Computed properties of Cs2Po5 (C2/m)

The starting structure is a guess, made by putting other elements into another crystal's structure, with its cell estimated from like compounds, by learned potentials and a fit to DFT's volumes.

Method
Structure relaxed by r2SCAN in our DFT code. Relaxed separately: PBEsol (our DFT code) and the machine-learned potential PET-MAD-S 1.6.

Computing times, on virtual CPUs of a shared AMD EPYC server
Method | k-points | One run
r2SCAN (our DFT code) | 6×6×8 | 3.3 min on 2 CPUs
r2SCAN (VASP) | 6×6×8 | not given
PBEsol (our DFT code) | 6×6×8 | 2.6 min on 2 CPUs
HSE06 (our DFT code) | 6×6×8 | 6.5 min on 16 CPUs
HSEsol (our DFT code) | 6×6×8 | 2.3 min on 16 CPUs
PET-MAD-S 1.6 | n/a | under 1 s on 1 CPU
One run is the wall time to compute the 7-atom cell from scratch, at fixed geometry with those k-points, plus any analysis of its bands, orbitals and charges, which differs between methods.

Spin-orbit coupling splits the 6p bands of Po by 2 eV or more, so the gaps, masses and densities of states of a method without it are rough. The density of states is a broadened average over interpolated bands, and can be 20% or more from the value at the Fermi level itself.

Structure
The crystal is monoclinic (C2/m). Its primitive cell in extended XYZ format, in Å:
7
Lattice="6.1485 -4.935 -0.1285 6.1485 4.935 -0.1285 -2.9369 0 5.4294" pbc="T T T"
Cs 2.054 0 3.378
Cs 7.306 0 1.794
Po 0 0 0
Po 5.062 -2.618 4.077
Po 4.298 2.618 1.095
Po 4.298 -2.618 1.095
Po 5.062 2.618 4.077

Stability
At 0 K, PBEsol finds no imaginary vibration at the zone centre.

Properties
Property | r2SCAN | PBEsol | PET-MAD-S 1.6
Formation energy (eV/atom) | −0.619 | −0.472 | −0.631
Volume per atom (Å³) | 46.54 | 44.01 | 45.53
Bulk modulus (GPa) | n/a | 20 | 19
Density of states at E_F (states/eV per atom) | 0.07 | 0.12 | n/a
Shear modulus (GPa) | n/a | 8 | 8
Debye temperature from elasticity (K) | n/a | 98 | 101
Highest phonon at Γ (cm⁻¹) | n/a | 88 | 98

It has no band gap in r2SCAN, and the states at the Fermi level are mainly Po p. It has none in HSE06 or HSEsol either.